Relaxed structures from a DFT study of an adlayer of atomic H on Pt(111)

They can include metastable forms and reference structures, such as a clean host or a free molecule. Learned potentials proposed many of the starting structures, and made any amorphous part.

A slab (HPt76), relaxed in rev-vdW-DF2 with the first 38 atoms held:
77
Lattice="12.1874 0 0 -6.0937 10.5546 0 0 0 22.5" pbc="T T F"
Pt 0 0 6
Pt 4.811 0.555 6
Pt 9.622 1.111 6
Pt 2.245 1.667 6
Pt 7.056 2.222 6
Pt -0.321 2.777 6
Pt 4.49 3.333 6
Pt 9.301 3.889 6
Pt 1.924 4.444 6
Pt 6.735 5 6
Pt -0.641 5.555 6
Pt 4.169 6.111 6
Pt -3.207 6.666 6
Pt 1.604 7.222 6
Pt 6.414 7.777 6
Pt -0.962 8.333 6
Pt 3.849 8.888 6
Pt -3.528 9.444 6
Pt 1.283 9.999 6
Pt 3.207 0.37 8.283
Pt 8.018 0.926 8.283
Pt 0.641 1.481 8.283
Pt 5.452 2.037 8.283
Pt 10.263 2.592 8.283
Pt 2.886 3.148 8.283
Pt 7.697 3.703 8.283
Pt 0.321 4.259 8.283
Pt 5.132 4.814 8.283
Pt -2.245 5.37 8.283
Pt 2.566 5.925 8.283
Pt 7.377 6.481 8.283
Pt 0 7.036 8.283
Pt 4.811 7.592 8.283
Pt -2.566 8.147 8.283
Pt 2.245 8.703 8.283
Pt -5.132 9.258 8.283
Pt -0.321 9.814 8.283
Pt 4.49 10.369 8.283
Pt 1.604 0.184 10.539
Pt 6.423 0.731 10.547
Pt 11.227 1.295 10.54
Pt 3.854 1.849 10.539
Pt 8.662 2.405 10.54
Pt 1.286 2.964 10.539
Pt 6.098 3.514 10.541
Pt -1.278 4.075 10.541
Pt 3.532 4.628 10.539
Pt 8.341 5.184 10.538
Pt 0.97 5.749 10.549
Pt 5.776 6.295 10.539
Pt -1.599 6.85 10.54
Pt -4.169 7.962 10.54
Pt 5.446 9.071 10.547
Pt -1.921 9.627 10.539
Pt 3.209 7.409 10.557
Pt 0.648 8.517 10.557
Pt 2.888 10.18 10.557
Pt 0.016 0.016 12.835
Pt 4.81 0.569 12.836
Pt 9.639 1.146 12.831
Pt 2.255 1.676 12.833
Pt 7.063 2.239 12.836
Pt -0.309 2.789 12.834
Pt 4.5 3.339 12.835
Pt 9.307 3.906 12.833
Pt 1.936 4.445 12.834
Pt 6.748 5.01 12.834
Pt -0.637 5.562 12.835
Pt 4.195 6.099 12.831
Pt -3.202 6.673 12.833
Pt 6.431 7.785 12.836
Pt -0.979 8.341 12.832
Pt -3.523 9.457 12.833
Pt 1.595 7.189 12.875
Pt 3.904 8.906 12.874
Pt 1.264 10.05 12.875
H 2.247 8.706 13.727

A slab (HPt76), relaxed in rev-vdW-DF2 with the first 38 atoms held:
77
Lattice="12.1874 0 0 -6.0937 10.5546 0 0 0 22.5" pbc="T T F"
Pt 0 0 6
Pt 4.811 0.555 6
Pt 9.622 1.111 6
Pt 2.245 1.667 6
Pt 7.056 2.222 6
Pt -0.321 2.777 6
Pt 4.49 3.333 6
Pt 9.301 3.889 6
Pt 1.924 4.444 6
Pt 6.735 5 6
Pt -0.641 5.555 6
Pt 4.169 6.111 6
Pt -3.207 6.666 6
Pt 1.604 7.222 6
Pt 6.414 7.777 6
Pt -0.962 8.333 6
Pt 3.849 8.888 6
Pt -3.528 9.444 6
Pt 1.283 9.999 6
Pt 3.207 0.37 8.283
Pt 8.018 0.926 8.283
Pt 0.641 1.481 8.283
Pt 5.452 2.037 8.283
Pt 10.263 2.592 8.283
Pt 2.886 3.148 8.283
Pt 7.697 3.703 8.283
Pt 0.321 4.259 8.283
Pt 5.132 4.814 8.283
Pt -2.245 5.37 8.283
Pt 2.566 5.925 8.283
Pt 7.377 6.481 8.283
Pt 0 7.036 8.283
Pt 4.811 7.592 8.283
Pt -2.566 8.147 8.283
Pt 2.245 8.703 8.283
Pt -5.132 9.258 8.283
Pt -0.321 9.814 8.283
Pt 4.49 10.369 8.283
Pt 1.606 0.182 10.541
Pt 6.418 0.741 10.54
Pt 11.229 1.29 10.541
Pt 3.855 1.852 10.541
Pt 8.664 2.405 10.54
Pt 1.286 2.96 10.539
Pt -1.28 4.071 10.54
Pt 3.533 4.627 10.541
Pt 0.962 5.738 10.541
Pt -1.611 6.847 10.549
Pt 3.21 7.404 10.54
Pt 0.641 8.514 10.54
Pt 5.461 9.061 10.549
Pt -1.922 9.626 10.54
Pt 2.891 10.181 10.54
Pt 6.103 3.526 10.55
Pt 8.341 5.185 10.559
Pt 5.78 6.294 10.559
Pt -4.168 7.956 10.559
Pt 0.006 0.015 12.836
Pt 4.824 0.562 12.834
Pt 9.631 1.113 12.837
Pt 2.254 1.68 12.834
Pt 7.069 2.22 12.835
Pt -0.306 2.783 12.835
Pt 4.498 3.336 12.837
Pt 9.328 3.873 12.832
Pt 1.932 4.446 12.834
Pt -0.626 5.557 12.837
Pt 4.152 6.115 12.833
Pt 1.608 7.229 12.834
Pt -0.947 8.342 12.836
Pt 3.846 8.898 12.836
Pt -3.51 9.475 12.832
Pt 1.292 10.003 12.833
Pt 6.727 4.966 12.879
Pt -3.154 6.682 12.877
Pt 6.392 7.827 12.878
H 7.377 6.483 13.735

A slab (HPt76), relaxed in rev-vdW-DF2 with the first 38 atoms held:
77
Lattice="12.1874 0 0 -6.0937 10.5546 0 0 0 22.5" pbc="T T F"
Pt 0 0 6
Pt 4.811 0.555 6
Pt 9.622 1.111 6
Pt 2.245 1.667 6
Pt 7.056 2.222 6
Pt -0.321 2.777 6
Pt 4.49 3.333 6
Pt 9.301 3.889 6
Pt 1.924 4.444 6
Pt 6.735 5 6
Pt -0.641 5.555 6
Pt 4.169 6.111 6
Pt -3.207 6.666 6
Pt 1.604 7.222 6
Pt 6.414 7.777 6
Pt -0.962 8.333 6
Pt 3.849 8.888 6
Pt -3.528 9.444 6
Pt 1.283 9.999 6
Pt 3.207 0.37 8.283
Pt 8.018 0.926 8.283
Pt 0.641 1.481 8.283
Pt 5.452 2.037 8.283
Pt 10.263 2.592 8.283
Pt 2.886 3.148 8.283
Pt 7.697 3.703 8.283
Pt 0.321 4.259 8.283
Pt 5.132 4.814 8.283
Pt -2.245 5.37 8.283
Pt 2.566 5.925 8.283
Pt 7.377 6.481 8.283
Pt 0 7.036 8.283
Pt 4.811 7.592 8.283
Pt -2.566 8.147 8.283
Pt 2.245 8.703 8.283
Pt -5.132 9.258 8.283
Pt -0.321 9.814 8.283
Pt 4.49 10.369 8.283
Pt 6.415 0.737 10.541
Pt 3.845 1.847 10.541
Pt 8.668 2.398 10.541
Pt 1.285 2.959 10.544
Pt 6.097 3.515 10.54
Pt -1.278 4.063 10.541
Pt 3.531 4.628 10.542
Pt 8.343 5.179 10.542
Pt 0.966 5.738 10.541
Pt 5.778 6.299 10.542
Pt -1.602 6.846 10.541
Pt 3.215 7.409 10.541
Pt -4.168 7.96 10.544
Pt 0.643 8.515 10.541
Pt -1.929 9.627 10.541
Pt 2.891 10.18 10.544
Pt 1.593 0.181 10.565
Pt 11.238 1.281 10.565
Pt 5.462 9.084 10.564
Pt 4.821 0.561 12.834
Pt 9.622 1.121 12.836
Pt 2.259 1.675 12.835
Pt 7.06 2.229 12.833
Pt -0.317 2.792 12.836
Pt 4.499 3.339 12.834
Pt 9.308 3.895 12.834
Pt 1.932 4.45 12.835
Pt 6.743 5.002 12.834
Pt -0.634 5.563 12.833
Pt 4.176 6.114 12.835
Pt -3.201 6.671 12.834
Pt 1.609 7.228 12.832
Pt 6.421 7.774 12.836
Pt -0.952 8.337 12.832
Pt 3.853 8.887 12.836
Pt -3.512 9.447 12.836
Pt 1.291 10.005 12.834
Pt 0.007 0.005 12.96
H 0.015 0.01 14.519

A slab (HPt76), relaxed in rev-vdW-DF2 with the first 38 atoms held:
77
Lattice="12.1874 0 0 -6.0937 10.5546 0 0 0 22.5" pbc="T T F"
Pt 0 0 6
Pt 4.811 0.555 6
Pt 9.622 1.111 6
Pt 2.245 1.667 6
Pt 7.056 2.222 6
Pt -0.321 2.777 6
Pt 4.49 3.333 6
Pt 9.301 3.889 6
Pt 1.924 4.444 6
Pt 6.735 5 6
Pt -0.641 5.555 6
Pt 4.169 6.111 6
Pt -3.207 6.666 6
Pt 1.604 7.222 6
Pt 6.414 7.777 6
Pt -0.962 8.333 6
Pt 3.849 8.888 6
Pt -3.528 9.444 6
Pt 1.283 9.999 6
Pt 3.207 0.37 8.283
Pt 8.018 0.926 8.283
Pt 0.641 1.481 8.283
Pt 5.452 2.037 8.283
Pt 10.263 2.592 8.283
Pt 2.886 3.148 8.283
Pt 7.697 3.703 8.283
Pt 0.321 4.259 8.283
Pt 5.132 4.814 8.283
Pt -2.245 5.37 8.283
Pt 2.566 5.925 8.283
Pt 7.377 6.481 8.283
Pt 0 7.036 8.283
Pt 4.811 7.592 8.283
Pt -2.566 8.147 8.283
Pt 2.245 8.703 8.283
Pt -5.132 9.258 8.283
Pt -0.321 9.814 8.283
Pt 4.49 10.369 8.283
Pt 6.418 0.741 10.536
Pt 11.234 1.292 10.546
Pt 3.846 1.849 10.546
Pt 8.666 2.407 10.537
Pt 1.288 2.956 10.546
Pt 6.096 3.517 10.537
Pt -1.279 4.073 10.536
Pt 3.53 4.628 10.539
Pt 8.342 5.187 10.538
Pt 0.965 5.739 10.538
Pt 5.777 6.296 10.537
Pt -1.601 6.853 10.538
Pt 3.212 7.407 10.538
Pt -4.164 7.97 10.546
Pt 0.644 8.519 10.537
Pt 5.46 9.079 10.546
Pt -1.926 9.631 10.546
Pt 2.892 10.184 10.538
Pt 1.608 0.186 10.56
Pt 4.845 0.569 12.825
Pt 9.626 1.125 12.831
Pt 7.07 2.237 12.831
Pt -0.328 2.809 12.825
Pt 4.502 3.346 12.83
Pt 9.305 3.901 12.832
Pt 1.929 4.463 12.831
Pt 6.747 5.003 12.83
Pt -0.634 5.572 12.83
Pt 4.174 6.119 12.83
Pt -3.197 6.673 12.831
Pt 1.613 7.234 12.829
Pt 6.416 7.765 12.824
Pt -0.946 8.343 12.83
Pt 3.853 8.895 12.83
Pt 1.298 10.008 12.83
Pt 12.161 0.006 12.878
Pt 2.268 1.714 12.883
Pt -3.497 9.425 12.882
H 1.625 0.203 13.751

A slab (H3Pt76), relaxed in rev-vdW-DF2 with the first 38 atoms held:
79
Lattice="12.1874 0 0 -6.0937 10.5546 0 0 0 22.5" pbc="T T F"
Pt 0 0 6
Pt 4.811 0.555 6
Pt 9.622 1.111 6
Pt 2.245 1.667 6
Pt 7.056 2.222 6
Pt -0.321 2.777 6
Pt 4.49 3.333 6
Pt 9.301 3.889 6
Pt 1.924 4.444 6
Pt 6.735 5 6
Pt -0.641 5.555 6
Pt 4.169 6.111 6
Pt -3.207 6.666 6
Pt 1.604 7.222 6
Pt 6.414 7.777 6
Pt -0.962 8.333 6
Pt 3.849 8.888 6
Pt -3.528 9.444 6
Pt 1.283 9.999 6
Pt 3.207 0.37 8.283
Pt 8.018 0.926 8.283
Pt 0.641 1.481 8.283
Pt 5.452 2.037 8.283
Pt 10.263 2.592 8.283
Pt 2.886 3.148 8.283
Pt 7.697 3.703 8.283
Pt 0.321 4.259 8.283
Pt 5.132 4.814 8.283
Pt -2.245 5.37 8.283
Pt 2.566 5.925 8.283
Pt 7.377 6.481 8.283
Pt 0 7.036 8.283
Pt 4.811 7.592 8.283
Pt -2.566 8.147 8.283
Pt 2.245 8.703 8.283
Pt -5.132 9.258 8.283
Pt -0.321 9.814 8.283
Pt 4.49 10.369 8.283
Pt 6.411 0.74 10.543
Pt 11.228 1.294 10.534
Pt 3.849 1.849 10.55
Pt 8.665 2.413 10.544
Pt 1.293 2.955 10.543
Pt 6.097 3.518 10.534
Pt -1.281 4.075 10.55
Pt 3.532 4.638 10.544
Pt 0.957 5.736 10.544
Pt 3.211 7.406 10.55
Pt 0.643 8.517 10.533
Pt 2.892 10.178 10.542
Pt 1.61 0.181 10.553
Pt 8.345 5.187 10.551
Pt 5.776 6.3 10.553
Pt -1.605 6.847 10.552
Pt -4.166 7.961 10.561
Pt 5.456 9.068 10.552
Pt -1.927 9.629 10.552
Pt -0.007 0.026 12.827
Pt 9.627 1.118 12.833
Pt 7.068 2.229 12.836
Pt -0.31 2.774 12.829
Pt 4.506 3.353 12.827
Pt 1.932 4.454 12.836
Pt 6.738 4.985 12.824
Pt 1.597 7.233 12.831
Pt -0.934 8.346 12.824
Pt 1.291 10.01 12.834
Pt 4.863 0.576 12.87
Pt 2.233 1.716 12.874
Pt 9.297 3.853 12.874
Pt -0.591 5.56 12.875
Pt 4.153 6.085 12.873
Pt -3.216 6.7 12.876
Pt 6.453 7.793 12.878
Pt 3.824 8.931 12.871
Pt -3.533 9.423 12.879
H 3.21 0.384 13.737
H -2.238 5.368 13.739
H 4.806 7.594 13.737

A slab (H3Pt76), relaxed in rev-vdW-DF2 with the first 38 atoms held:
79
Lattice="12.1874 0 0 -6.0937 10.5546 0 0 0 22.5" pbc="T T F"
Pt 0 0 6
Pt 4.811 0.555 6
Pt 9.622 1.111 6
Pt 2.245 1.667 6
Pt 7.056 2.222 6
Pt -0.321 2.777 6
Pt 4.49 3.333 6
Pt 9.301 3.889 6
Pt 1.924 4.444 6
Pt 6.735 5 6
Pt -0.641 5.555 6
Pt 4.169 6.111 6
Pt -3.207 6.666 6
Pt 1.604 7.222 6
Pt 6.414 7.777 6
Pt -0.962 8.333 6
Pt 3.849 8.888 6
Pt -3.528 9.444 6
Pt 1.283 9.999 6
Pt 3.207 0.37 8.283
Pt 8.018 0.926 8.283
Pt 0.641 1.481 8.283
Pt 5.452 2.037 8.283
Pt 10.263 2.592 8.283
Pt 2.886 3.148 8.283
Pt 7.697 3.703 8.283
Pt 0.321 4.259 8.283
Pt 5.132 4.814 8.283
Pt -2.245 5.37 8.283
Pt 2.566 5.925 8.283
Pt 7.377 6.481 8.283
Pt 0 7.036 8.283
Pt 4.811 7.592 8.283
Pt -2.566 8.147 8.283
Pt 2.245 8.703 8.283
Pt -5.132 9.258 8.283
Pt -0.321 9.814 8.283
Pt 4.49 10.369 8.283
Pt 1.606 0.18 10.535
Pt 6.422 0.743 10.534
Pt 11.229 1.29 10.535
Pt 3.853 1.856 10.534
Pt 8.669 2.412 10.544
Pt 1.286 2.964 10.534
Pt 6.102 3.526 10.543
Pt 3.533 4.639 10.544
Pt 0.953 5.739 10.543
Pt 0.641 8.516 10.533
Pt -1.925 9.627 10.534
Pt 2.897 10.175 10.541
Pt -1.284 4.076 10.55
Pt 8.342 5.186 10.567
Pt 5.778 6.296 10.567
Pt -1.614 6.847 10.559
Pt 3.212 7.405 10.55
Pt -4.172 7.948 10.567
Pt 5.461 9.059 10.558
Pt 0.018 0.037 12.831
Pt 4.821 0.575 12.828
Pt 9.632 1.112 12.834
Pt 2.257 1.684 12.831
Pt 7.064 2.215 12.833
Pt -0.297 2.771 12.827
Pt 4.491 3.328 12.831
Pt 1.929 4.442 12.833
Pt 1.59 7.237 12.828
Pt -0.941 8.377 12.828
Pt -3.505 9.491 12.831
Pt 1.287 10.013 12.83
Pt 9.311 3.835 12.87
Pt 6.72 4.947 12.866
Pt -0.585 5.564 12.871
Pt 4.134 6.078 12.869
Pt -3.17 6.725 12.914
Pt 6.434 7.842 12.914
Pt 3.822 8.937 12.871
H -2.214 5.347 13.743
H 7.365 6.455 13.746
H 4.768 7.595 13.743

A slab (H3Pt76), relaxed in rev-vdW-DF2 with the first 38 atoms held:
79
Lattice="12.1874 0 0 -6.0937 10.5546 0 0 0 22.5" pbc="T T F"
Pt 0 0 6
Pt 4.811 0.555 6
Pt 9.622 1.111 6
Pt 2.245 1.667 6
Pt 7.056 2.222 6
Pt -0.321 2.777 6
Pt 4.49 3.333 6
Pt 9.301 3.889 6
Pt 1.924 4.444 6
Pt 6.735 5 6
Pt -0.641 5.555 6
Pt 4.169 6.111 6
Pt -3.207 6.666 6
Pt 1.604 7.222 6
Pt 6.414 7.777 6
Pt -0.962 8.333 6
Pt 3.849 8.888 6
Pt -3.528 9.444 6
Pt 1.283 9.999 6
Pt 3.207 0.37 8.283
Pt 8.018 0.926 8.283
Pt 0.641 1.481 8.283
Pt 5.452 2.037 8.283
Pt 10.263 2.592 8.283
Pt 2.886 3.148 8.283
Pt 7.697 3.703 8.283
Pt 0.321 4.259 8.283
Pt 5.132 4.814 8.283
Pt -2.245 5.37 8.283
Pt 2.566 5.925 8.283
Pt 7.377 6.481 8.283
Pt 0 7.036 8.283
Pt 4.811 7.592 8.283
Pt -2.566 8.147 8.283
Pt 2.245 8.703 8.283
Pt -5.132 9.258 8.283
Pt -0.321 9.814 8.283
Pt 4.49 10.369 8.283
Pt 6.409 0.741 10.544
Pt 3.846 1.847 10.55
Pt 1.29 2.953 10.542
Pt 6.098 3.517 10.534
Pt 3.527 4.631 10.535
Pt 0.958 5.738 10.545
Pt 5.778 6.297 10.535
Pt 3.212 7.416 10.543
Pt 0.644 8.518 10.534
Pt 1.601 0.18 10.56
Pt 11.227 1.292 10.551
Pt 8.67 2.407 10.552
Pt -1.281 4.074 10.551
Pt 8.346 5.184 10.552
Pt -1.603 6.846 10.55
Pt -4.157 7.962 10.552
Pt 5.456 9.075 10.552
Pt -1.927 9.631 10.553
Pt 2.89 10.188 10.551
Pt 7.058 2.238 12.836
Pt -0.298 2.793 12.826
Pt 4.503 3.363 12.826
Pt 1.94 4.459 12.835
Pt 6.721 5.004 12.83
Pt 4.173 6.119 12.831
Pt 1.617 7.232 12.836
Pt 6.425 7.765 12.832
Pt -0.933 8.341 12.824
Pt 1.276 10.005 12.83
Pt 0.029 0.01 12.87
Pt 4.858 0.581 12.871
Pt 9.601 1.151 12.872
Pt 2.236 1.72 12.875
Pt 9.291 3.864 12.876
Pt -0.588 5.572 12.874
Pt -3.22 6.704 12.874
Pt 3.837 8.851 12.871
Pt -3.533 9.416 12.878
H 3.209 0.379 13.737
H -2.245 5.372 13.74
H 4.48 10.364 13.74

A slab (H3Pt76), relaxed in rev-vdW-DF2 with the first 38 atoms held:
79
Lattice="12.1874 0 0 -6.0937 10.5546 0 0 0 22.5" pbc="T T F"
Pt 0 0 6
Pt 4.811 0.555 6
Pt 9.622 1.111 6
Pt 2.245 1.667 6
Pt 7.056 2.222 6
Pt -0.321 2.777 6
Pt 4.49 3.333 6
Pt 9.301 3.889 6
Pt 1.924 4.444 6
Pt 6.735 5 6
Pt -0.641 5.555 6
Pt 4.169 6.111 6
Pt -3.207 6.666 6
Pt 1.604 7.222 6
Pt 6.414 7.777 6
Pt -0.962 8.333 6
Pt 3.849 8.888 6
Pt -3.528 9.444 6
Pt 1.283 9.999 6
Pt 3.207 0.37 8.283
Pt 8.018 0.926 8.283
Pt 0.641 1.481 8.283
Pt 5.452 2.037 8.283
Pt 10.263 2.592 8.283
Pt 2.886 3.148 8.283
Pt 7.697 3.703 8.283
Pt 0.321 4.259 8.283
Pt 5.132 4.814 8.283
Pt -2.245 5.37 8.283
Pt 2.566 5.925 8.283
Pt 7.377 6.481 8.283
Pt 0 7.036 8.283
Pt 4.811 7.592 8.283
Pt -2.566 8.147 8.283
Pt 2.245 8.703 8.283
Pt -5.132 9.258 8.283
Pt -0.321 9.814 8.283
Pt 4.49 10.369 8.283
Pt 1.604 0.178 10.534
Pt 11.227 1.292 10.533
Pt 3.853 1.848 10.533
Pt 1.282 2.962 10.534
Pt 3.528 4.626 10.534
Pt 5.78 6.283 10.542
Pt 3.207 7.403 10.549
Pt -4.164 7.949 10.542
Pt 5.449 9.063 10.542
Pt -1.92 9.627 10.535
Pt 6.43 0.74 10.553
Pt 8.664 2.414 10.562
Pt 6.102 3.512 10.553
Pt -1.289 4.074 10.561
Pt 8.342 5.178 10.566
Pt 0.957 5.744 10.551
Pt -1.603 6.844 10.552
Pt 0.647 8.517 10.551
Pt 2.889 10.178 10.551
Pt 0.019 0.001 12.835
Pt 4.803 0.566 12.833
Pt 9.658 1.103 12.824
Pt 2.253 1.665 12.831
Pt -0.288 2.754 12.829
Pt 4.469 3.327 12.83
Pt 1.935 4.436 12.833
Pt 4.177 6.097 12.828
Pt 6.419 7.785 12.835
Pt -0.968 8.358 12.823
Pt -3.528 9.462 12.832
Pt 7.038 2.188 12.877
Pt 9.338 3.855 12.912
Pt 6.697 5.037 12.87
Pt -0.587 5.563 12.875
Pt -3.221 6.727 12.868
Pt 1.603 7.187 12.872
Pt 3.905 8.889 12.873
Pt 1.269 10.032 12.871
H 7.658 3.699 13.748
H -2.228 5.401 13.743
H 2.253 8.701 13.735

A slab (H6Pt76), relaxed in rev-vdW-DF2 with the first 38 atoms held:
82
Lattice="12.1874 0 0 -6.0937 10.5546 0 0 0 22.5" pbc="T T F"
Pt 0 0 6
Pt 4.811 0.555 6
Pt 9.622 1.111 6
Pt 2.245 1.667 6
Pt 7.056 2.222 6
Pt -0.321 2.777 6
Pt 4.49 3.333 6
Pt 9.301 3.889 6
Pt 1.924 4.444 6
Pt 6.735 5 6
Pt -0.641 5.555 6
Pt 4.169 6.111 6
Pt -3.207 6.666 6
Pt 1.604 7.222 6
Pt 6.414 7.777 6
Pt -0.962 8.333 6
Pt 3.849 8.888 6
Pt -3.528 9.444 6
Pt 1.283 9.999 6
Pt 3.207 0.37 8.283
Pt 8.018 0.926 8.283
Pt 0.641 1.481 8.283
Pt 5.452 2.037 8.283
Pt 10.263 2.592 8.283
Pt 2.886 3.148 8.283
Pt 7.697 3.703 8.283
Pt 0.321 4.259 8.283
Pt 5.132 4.814 8.283
Pt -2.245 5.37 8.283
Pt 2.566 5.925 8.283
Pt 7.377 6.481 8.283
Pt 0 7.036 8.283
Pt 4.811 7.592 8.283
Pt -2.566 8.147 8.283
Pt 2.245 8.703 8.283
Pt -5.132 9.258 8.283
Pt -0.321 9.814 8.283
Pt 4.49 10.369 8.283
Pt 1.613 0.18 10.545
Pt 11.226 1.293 10.525
Pt 1.29 2.956 10.536
Pt 3.537 4.626 10.546
Pt 0.956 5.738 10.547
Pt 5.774 6.298 10.544
Pt -1.605 6.848 10.545
Pt 0.649 8.518 10.543
Pt 6.427 0.747 10.582
Pt 3.859 1.849 10.557
Pt 8.654 2.413 10.567
Pt 6.099 3.506 10.554
Pt -1.298 4.07 10.561
Pt 8.345 5.183 10.552
Pt 3.208 7.401 10.558
Pt -4.165 7.963 10.556
Pt 5.447 9.066 10.553
Pt -1.914 9.642 10.556
Pt 2.893 10.171 10.553
Pt 0.008 0.018 12.824
Pt 9.667 1.102 12.819
Pt -0.297 2.763 12.827
Pt 1.923 4.439 12.834
Pt 6.728 5.032 12.802
Pt -0.951 8.322 12.815
Pt 4.844 0.527 12.912
Pt 2.219 1.701 12.868
Pt 7.103 2.207 12.944
Pt 4.473 3.373 12.868
Pt 9.33 3.862 12.938
Pt -0.6 5.544 12.875
Pt 4.159 6.069 12.871
Pt -3.213 6.703 12.871
Pt 1.584 7.172 12.87
Pt 6.46 7.794 12.876
Pt 3.881 8.919 12.914
Pt -3.535 9.42 12.876
Pt 1.285 10 12.868
H 3.176 0.369 13.759
H 5.445 2.062 13.786
H -2.228 5.401 13.78
H 4.831 7.564 13.763
H 2.226 8.686 13.765
H 8.077 3.214 14.006

A slab (H6Pt76), relaxed in rev-vdW-DF2 with the first 38 atoms held:
82
Lattice="12.1874 0 0 -6.0937 10.5546 0 0 0 22.5" pbc="T T F"
Pt 0 0 6
Pt 4.811 0.555 6
Pt 9.622 1.111 6
Pt 2.245 1.667 6
Pt 7.056 2.222 6
Pt -0.321 2.777 6
Pt 4.49 3.333 6
Pt 9.301 3.889 6
Pt 1.924 4.444 6
Pt 6.735 5 6
Pt -0.641 5.555 6
Pt 4.169 6.111 6
Pt -3.207 6.666 6
Pt 1.604 7.222 6
Pt 6.414 7.777 6
Pt -0.962 8.333 6
Pt 3.849 8.888 6
Pt -3.528 9.444 6
Pt 1.283 9.999 6
Pt 3.207 0.37 8.283
Pt 8.018 0.926 8.283
Pt 0.641 1.481 8.283
Pt 5.452 2.037 8.283
Pt 10.263 2.592 8.283
Pt 2.886 3.148 8.283
Pt 7.697 3.703 8.283
Pt 0.321 4.259 8.283
Pt 5.132 4.814 8.283
Pt -2.245 5.37 8.283
Pt 2.566 5.925 8.283
Pt 7.377 6.481 8.283
Pt 0 7.036 8.283
Pt 4.811 7.592 8.283
Pt -2.566 8.147 8.283
Pt 2.245 8.703 8.283
Pt -5.132 9.258 8.283
Pt -0.321 9.814 8.283
Pt 4.49 10.369 8.283
Pt 1.594 0.188 10.535
Pt 6.425 0.734 10.541
Pt 3.857 1.863 10.535
Pt 1.289 2.975 10.537
Pt -1.285 4.073 10.525
Pt 0.968 5.745 10.544
Pt -1.617 6.851 10.536
Pt -4.184 7.955 10.549
Pt 0.652 8.513 10.544
Pt -1.927 9.629 10.524
Pt 11.219 1.288 10.552
Pt 8.667 2.388 10.551
Pt 6.107 3.517 10.561
Pt 3.54 4.639 10.567
Pt 8.326 5.181 10.553
Pt 5.768 6.288 10.579
Pt 3.22 7.401 10.576
Pt 5.454 9.061 10.567
Pt 2.897 10.17 10.567
Pt 4.797 0.545 12.822
Pt 2.256 1.677 12.825
Pt -0.309 2.806 12.825
Pt 9.338 3.895 12.822
Pt -0.659 5.559 12.823
Pt -0.975 8.342 12.829
Pt -3.503 9.473 12.822
Pt 0.065 0.046 12.864
Pt 9.648 1.167 12.914
Pt 7.05 2.223 12.864
Pt 4.487 3.266 12.866
Pt 1.888 4.405 12.866
Pt 6.793 4.947 12.912
Pt 4.159 6.096 12.942
Pt -3.149 6.683 12.87
Pt 1.544 7.249 12.868
Pt 6.471 7.831 12.899
Pt 3.819 8.901 12.9
Pt 1.238 9.963 12.869
H 7.981 0.913 13.766
H 5.147 4.736 13.776
H 2.468 5.904 13.768
H 7.427 6.484 13.771
H 4.83 7.623 13.781
H 4.531 10.396 13.766

A slab (H6Pt76), relaxed in rev-vdW-DF2 with the first 38 atoms held:
82
Lattice="12.1874 0 0 -6.0937 10.5546 0 0 0 22.5" pbc="T T F"
Pt 0 0 6
Pt 4.811 0.555 6
Pt 9.622 1.111 6
Pt 2.245 1.667 6
Pt 7.056 2.222 6
Pt -0.321 2.777 6
Pt 4.49 3.333 6
Pt 9.301 3.889 6
Pt 1.924 4.444 6
Pt 6.735 5 6
Pt -0.641 5.555 6
Pt 4.169 6.111 6
Pt -3.207 6.666 6
Pt 1.604 7.222 6
Pt 6.414 7.777 6
Pt -0.962 8.333 6
Pt 3.849 8.888 6
Pt -3.528 9.444 6
Pt 1.283 9.999 6
Pt 3.207 0.37 8.283
Pt 8.018 0.926 8.283
Pt 0.641 1.481 8.283
Pt 5.452 2.037 8.283
Pt 10.263 2.592 8.283
Pt 2.886 3.148 8.283
Pt 7.697 3.703 8.283
Pt 0.321 4.259 8.283
Pt 5.132 4.814 8.283
Pt -2.245 5.37 8.283
Pt 2.566 5.925 8.283
Pt 7.377 6.481 8.283
Pt 0 7.036 8.283
Pt 4.811 7.592 8.283
Pt -2.566 8.147 8.283
Pt 2.245 8.703 8.283
Pt -5.132 9.258 8.283
Pt -0.321 9.814 8.283
Pt 4.49 10.369 8.283
Pt 1.612 0.179 10.544
Pt 11.23 1.303 10.535
Pt 3.523 4.613 10.544
Pt 5.773 6.293 10.526
Pt 3.203 7.401 10.542
Pt -4.153 7.963 10.547
Pt 0.646 8.517 10.543
Pt 5.447 9.071 10.535
Pt 2.887 10.182 10.544
Pt 6.423 0.749 10.583
Pt 3.858 1.847 10.558
Pt 8.653 2.416 10.568
Pt 1.284 2.955 10.553
Pt 6.097 3.509 10.556
Pt -1.294 4.069 10.577
Pt 8.346 5.183 10.552
Pt 0.955 5.733 10.562
Pt -1.597 6.838 10.553
Pt -1.912 9.639 10.556
Pt 9.658 1.089 12.817
Pt 6.712 5.055 12.811
Pt 4.182 6.11 12.828
Pt 6.417 7.787 12.832
Pt -0.951 8.328 12.817
Pt 6.091 10.537 12.828
Pt 4.842 0.524 12.916
Pt 2.23 1.677 12.859
Pt 7.093 2.202 12.94
Pt -0.314 2.716 12.871
Pt 4.48 3.381 12.87
Pt 9.304 3.862 12.93
Pt 1.97 4.447 12.873
Pt -0.62 5.589 12.914
Pt -3.229 6.709 12.871
Pt 1.617 7.195 12.867
Pt 3.907 8.878 12.871
Pt -3.543 9.411 12.877
Pt 1.289 9.998 12.867
H 3.174 0.353 13.769
H 5.442 2.068 13.788
H 0.339 4.218 13.755
H -2.27 5.394 13.786
H 2.273 8.701 13.76
H 8.056 3.223 14.002
